Relaxed structures: Fm-3m Al(111) on I4/m Nb5Te4(110)

12 cells of Al(111) on 3 of Nb5Te4(110), with [3-2-1] along [1-1-1]; the film is strained by +2.5% and −4.1% in the plane and +1.0% along its normal. The learned potential PET-MAD placed the film on the substrate, for up to three pairs of terminations. DFT then relaxed up to 6 Å on each side of the interface, with the rest of the substrate held and the rest of the film rigid, and the same atoms of each slab alone.

The interface (Al72Nb30Te24), relaxed in r2SCAN+rVV10:
126
Lattice="-1.8423 7.309 0 -11.0539 0 0 0 0 40.32" pbc="T T F"
Te -9.212 1.659 7.007
Te -5.527 1.659 7.007
Te -1.842 1.659 7.007
Nb -9.214 6.927 7.705
Nb -5.529 6.927 7.705
Nb -1.844 6.927 7.705
Te -11.055 4.812 7.77
Te -7.37 4.812 7.77
Te -3.686 4.812 7.77
Nb -11.054 2.356 9.127
Nb -7.37 2.356 9.127
Nb -3.685 2.356 9.127
Nb -9.212 0.103 9.649
Nb -5.527 0.103 9.649
Nb -1.842 0.103 9.649
Nb -9.21 5.101 9.983
Nb -5.526 5.101 9.983
Nb -1.841 5.101 9.983
Te -9.211 2.594 11.285
Te -5.527 2.594 11.285
Te -1.842 2.594 11.285
Nb -11.054 0.502 11.79
Nb -7.369 0.502 11.79
Nb -3.685 0.502 11.79
Te -11.054 5.667 12.071
Te -7.369 5.667 12.071
Te -3.685 5.667 12.071
Te -11.054 1.642 14.321
Te -7.369 1.642 14.321
Te -3.685 1.642 14.321
Nb -11.054 6.807 14.602
Nb -7.369 6.807 14.602
Nb -3.685 6.807 14.602
Te -9.218 4.758 15.138
Te -1.847 4.753 15.124
Te -5.527 4.763 15.176
Nb -5.511 2.229 16.333
Nb -1.86 2.25 16.327
Nb -9.197 2.252 16.328
Nb -9.211 7.297 16.838
Nb -1.844 7.303 16.84
Nb -5.505 7.289 16.86
Nb -11.069 5.048 17.252
Nb -7.399 5.026 17.279
Nb -3.626 5.011 17.279
Te -11.062 2.506 18.467
Te -7.348 2.482 18.51
Te -3.669 2.48 18.535
Nb -5.497 0.43 19.171
Nb -9.213 0.503 19.183
Nb -1.844 0.47 19.256
Te -5.505 5.526 19.261
Te -9.241 5.6 19.3
Te -1.816 5.621 19.324
Al -10.853 1.843 21.474
Al -8.127 1.925 21.576
Al -5.367 2.002 21.601
Al -2.529 1.987 21.653
Al -5.66 6.957 21.65
Al -11.152 6.799 21.818
Al -2.95 6.81 21.84
Al -8.351 6.858 21.765
Al -9.627 4.312 21.882
Al -4.085 4.346 21.921
Al -1.298 4.341 21.886
Al -6.862 4.353 21.914
Al -9.46 1.173 24.022
Al -6.691 1.171 24.014
Al -3.935 1.176 23.993
Al -1.163 1.175 24.034
Al -10.977 3.585 24.148
Al -8.232 3.587 24.14
Al -5.456 3.583 24.14
Al -2.672 3.581 24.142
Al -12.521 6.038 24.102
Al -9.756 6.038 24.09
Al -7.006 6.063 24.083
Al -4.261 6.06 24.095
Al -10.815 0.313 26.417
Al -8.052 0.313 26.417
Al -5.288 0.313 26.417
Al -2.525 0.313 26.417
Al -9.587 2.75 26.417
Al -6.824 2.75 26.417
Al -4.06 2.75 26.417
Al -1.297 2.75 26.417
Al -11.123 5.186 26.417
Al -8.359 5.186 26.417
Al -5.596 5.186 26.417
Al -2.832 5.186 26.417
Al -10.918 1.938 28.737
Al -8.154 1.938 28.737
Al -5.391 1.938 28.737
Al -2.627 1.938 28.737
Al -9.69 4.374 28.737
Al -6.926 4.374 28.737
Al -4.163 4.374 28.737
Al -1.399 4.374 28.737
Al -11.225 6.81 28.737
Al -8.461 6.81 28.737
Al -5.698 6.81 28.737
Al -2.934 6.81 28.737
Al -9.53 1.113 31.048
Al -6.766 1.113 31.048
Al -4.003 1.113 31.048
Al -1.239 1.113 31.048
Al -11.065 3.549 31.048
Al -8.301 3.549 31.048
Al -5.538 3.549 31.048
Al -2.774 3.549 31.048
Al -9.836 5.985 31.048
Al -7.073 5.985 31.048
Al -4.31 5.985 31.048
Al -1.546 5.985 31.048
Al -10.88 0.294 33.381
Al -8.116 0.294 33.381
Al -5.353 0.294 33.381
Al -2.589 0.294 33.381
Al -9.651 2.731 33.381
Al -6.888 2.731 33.381
Al -4.125 2.731 33.381
Al -1.361 2.731 33.381
Al -11.187 5.167 33.381
Al -8.423 5.167 33.381
Al -5.66 5.167 33.381
Al -2.896 5.167 33.381

The strained slab of Fm-3m Al(111) alone (Al72), relaxed in r2SCAN+rVV10:
72
Lattice="-1.8423 7.309 0 -11.0539 0 0 0 0 25.6" pbc="T T F"
Al -10.828 1.996 6.997
Al -8.065 1.996 6.997
Al -5.301 1.996 6.997
Al -2.538 1.996 6.997
Al -9.6 4.432 6.997
Al -6.837 4.432 6.997
Al -4.073 4.432 6.997
Al -1.31 4.432 6.997
Al -11.136 6.868 6.997
Al -8.372 6.868 6.997
Al -5.609 6.869 6.997
Al -2.845 6.868 6.997
Al -9.434 1.181 9.313
Al -6.67 1.181 9.313
Al -3.907 1.181 9.313
Al -1.143 1.181 9.313
Al -10.969 3.617 9.313
Al -8.206 3.617 9.313
Al -5.442 3.617 9.313
Al -2.679 3.617 9.313
Al -12.505 6.053 9.313
Al -9.741 6.053 9.313
Al -6.978 6.053 9.313
Al -4.214 6.053 9.313
Al -10.799 0.341 11.639
Al -8.035 0.341 11.639
Al -5.272 0.341 11.639
Al -2.508 0.341 11.639
Al -9.571 2.777 11.639
Al -6.807 2.777 11.639
Al -4.044 2.777 11.639
Al -1.28 2.777 11.639
Al -11.106 5.214 11.639
Al -8.342 5.214 11.639
Al -5.579 5.214 11.639
Al -2.816 5.214 11.639
Al -10.901 1.965 13.959
Al -8.138 1.965 13.959
Al -5.374 1.965 13.959
Al -2.611 1.965 13.959
Al -9.673 4.402 13.959
Al -6.909 4.402 13.959
Al -4.146 4.402 13.959
Al -1.383 4.402 13.959
Al -11.208 6.838 13.959
Al -8.445 6.838 13.959
Al -5.681 6.838 13.959
Al -2.918 6.838 13.959
Al -9.513 1.14 16.27
Al -6.749 1.14 16.27
Al -3.986 1.14 16.27
Al -1.223 1.14 16.27
Al -11.048 3.576 16.27
Al -8.285 3.576 16.27
Al -5.521 3.576 16.27
Al -2.758 3.576 16.27
Al -9.82 6.013 16.27
Al -7.056 6.013 16.27
Al -4.293 6.013 16.27
Al -1.53 6.013 16.27
Al -10.863 0.322 18.604
Al -8.1 0.322 18.604
Al -5.336 0.322 18.604
Al -2.573 0.322 18.604
Al -9.635 2.758 18.604
Al -6.871 2.758 18.604
Al -4.108 2.758 18.604
Al -1.344 2.758 18.604
Al -11.17 5.195 18.604
Al -8.407 5.195 18.604
Al -5.643 5.195 18.604
Al -2.88 5.195 18.604
